Relaxed surfaces of PSc3S3 (Pm-3m)

Miller indices refer to the conventional cell with roughly a = 5.2 Å. A slab's termination, or an adsorbate's site, needn't be the most stable one. Unless it was free, the lattice is the bulk crystal's, which may come from another functional.

A (100) slab (3 P, 9 S and 9 Sc atoms), relaxed in r2SCAN+rVV10 with the first 7 atoms held:
21
Lattice="5.1876 0 0 0 5.1876 0 0 0 27.8689" pbc="T T F"
P 0 0 12.638
Sc 2.594 0 12.638
Sc 0 2.594 12.638
S 2.594 2.594 12.638
Sc 0 0 15.231
S 2.594 0 15.231
S 0 2.594 15.231
S 2.594 2.594 7.014
P 0 0 7.356
Sc 2.594 0 7.571
Sc 0 2.594 7.571
Sc 0 0 10.02
S 2.594 0 9.996
S 0 2.594 9.996
P 0 0 17.835
S 2.594 2.594 17.767
Sc 2.594 0 17.886
Sc 0 2.594 17.886
Sc 0 0 20.413
S 2.594 0 20.415
S 0 2.594 20.415

A (111) slab (4 P, 12 S and 12 Sc atoms), relaxed in r2SCAN+rVV10 with the first 10 atoms held:
28
Lattice="7.3363 0 0 3.6682 6.3534 0 0 0 26.8802" pbc="T T F"
Sc 3.668 0 11.943
Sc 1.834 3.177 11.943
Sc 5.502 3.177 11.943
P 3.668 2.118 13.44
S 7.336 2.118 13.44
S 5.502 5.295 13.44
S 9.17 5.295 13.44
Sc 1.834 1.059 14.938
Sc 5.502 1.059 14.938
Sc 3.668 4.236 14.938
P 7.336 0.004 7.543
S 7.336 4.235 7.649
Sc 7.336 2.021 8.997
Sc 5.417 5.345 8.995
Sc 9.256 5.345 8.995
S 1.915 1.106 10.376
S 5.422 1.106 10.376
S 3.668 4.139 10.369
P 7.336 4.239 10.562
S 3.668 0.019 16.396
P 3.668 6.307 16.599
S 1.964 3.065 16.67
S 5.372 3.065 16.67
Sc 7.336 4.106 17.813
Sc 1.831 0.996 18.137
Sc 5.505 0.996 18.137
S 7.336 2.145 19.407
S 7.336 6.125 19.473

A (110) slab (4 P, 12 S and 12 Sc atoms), relaxed in r2SCAN+rVV10:
28
Lattice="5.1876 0 0 0 7.3363 0 0 0 29.5726" pbc="T T F"
S 2.594 5.176 7.28
Sc 0 5.591 7.702
P 0 3.658 9.256
S 0 7.281 9.318
Sc 2.594 3.821 9.423
S 2.594 1.802 11.002
Sc 0 1.849 11.054
Sc 0 5.485 11.157
S 2.594 5.532 11.185
P 0 0.03 12.949
Sc 2.594 0.066 12.97
S 0 3.66 12.956
Sc 0 1.86 14.782
S 2.594 1.876 14.776
Sc 0 5.529 14.791
S 2.594 5.544 14.797
P 0 3.698 16.623
Sc 2.594 3.734 16.603
S 0 7.329 16.616
Sc 0 1.817 18.416
S 2.594 1.864 18.387
Sc 0 5.518 18.519
S 2.594 5.47 18.57
Sc 2.594 0.152 20.149
S 0 3.613 20.255
P 0 7.326 20.317
Sc 0 1.923 21.87
S 2.594 1.508 22.293

A (310) slab (14 P, 42 S and 42 Sc atoms), relaxed in r2SCAN+rVV10 with the first 36 atoms held:
98
Lattice="10.3751 0 0 0 16.4045 0 0 0 26.3832" pbc="T T F"
Sc 0 4.101 11.551
S 2.594 4.101 11.551
Sc 5.188 4.101 11.551
S 7.781 4.101 11.551
Sc 0 12.303 11.551
S 2.594 12.303 11.551
Sc 5.188 12.303 11.551
S 7.781 12.303 11.551
P 0 1.64 12.371
Sc 2.594 1.64 12.371
P 5.188 1.64 12.371
Sc 7.781 1.64 12.371
S 0 9.843 12.371
S 5.188 9.843 12.371
Sc 0 7.382 13.192
S 2.594 7.382 13.192
Sc 5.188 7.382 13.192
S 7.781 7.382 13.192
Sc 0 15.584 13.192
S 2.594 15.584 13.192
Sc 5.188 15.584 13.192
S 7.781 15.584 13.192
S 0 4.921 14.012
S 5.188 4.921 14.012
P 0 13.124 14.012
Sc 2.594 13.124 14.012
P 5.188 13.124 14.012
Sc 7.781 13.124 14.012
Sc 0 2.461 14.832
S 2.594 2.461 14.832
Sc 5.188 2.461 14.832
S 7.781 2.461 14.832
Sc 0 10.663 14.832
S 2.594 10.663 14.832
Sc 5.188 10.663 14.832
S 7.781 10.663 14.832
S 0.006 8.105 7.525
S 7.495 13.336 7.494
S 2.898 13.405 7.631
P 0.358 15.801 7.848
S 2.74 5.788 8.241
S 7.644 5.809 8.238
Sc 0.002 5.851 8.236
Sc 5.213 13.604 8.269
Sc 5.195 5.416 8.359
Sc 8.862 14.758 8.989
S 5.258 3.159 9.131
S 10.354 3.447 9.094
P 5.189 11.341 9.147
P 10.36 11.651 9.082
Sc 2.559 11.403 9.191
Sc 7.812 11.403 9.2
Sc 2.105 14.888 9.491
Sc 0.046 1.128 9.663
S 2.656 8.997 9.735
S 7.714 8.995 9.738
Sc 10.367 9.062 9.739
S 7.81 0.557 9.884
S 2.668 0.883 9.919
Sc 5.25 0.909 9.939
Sc 5.185 9.057 10.099
S 4.946 14.757 10.455
Sc 2.603 6.529 10.661
P 5.188 6.538 10.686
Sc 7.773 6.537 10.662
P 0 6.589 10.725
S 0.048 14.792 10.928
S 5.236 16.376 15.455
P 0 8.226 15.697
Sc 2.586 8.227 15.722
P 5.188 8.175 15.658
Sc 7.791 8.235 15.722
S 10.134 0.007 15.928
Sc 10.373 5.708 16.285
Sc 0.062 13.855 16.444
S 7.855 13.881 16.464
S 2.622 14.207 16.499
Sc 5.18 5.702 16.644
S 2.526 5.769 16.645
S 7.843 5.767 16.648
Sc 5.233 13.636 16.72
Sc 7.293 16.281 16.892
P 0.001 3.424 17.237
Sc 2.624 3.361 17.183
Sc 7.747 3.361 17.192
P 5.172 3.113 17.301
S 5.167 11.317 17.29
S 0.07 11.605 17.252
Sc 3.674 0.006 17.394
Sc 0.008 9.348 18.024
Sc 0.025 1.16 18.115
Sc 5.19 8.913 18.147
S 2.457 8.955 18.145
S 7.928 8.976 18.142
P 5.545 15.368 18.535
S 8.086 1.359 18.752
S 2.307 1.428 18.889
S 5.193 6.659 18.859
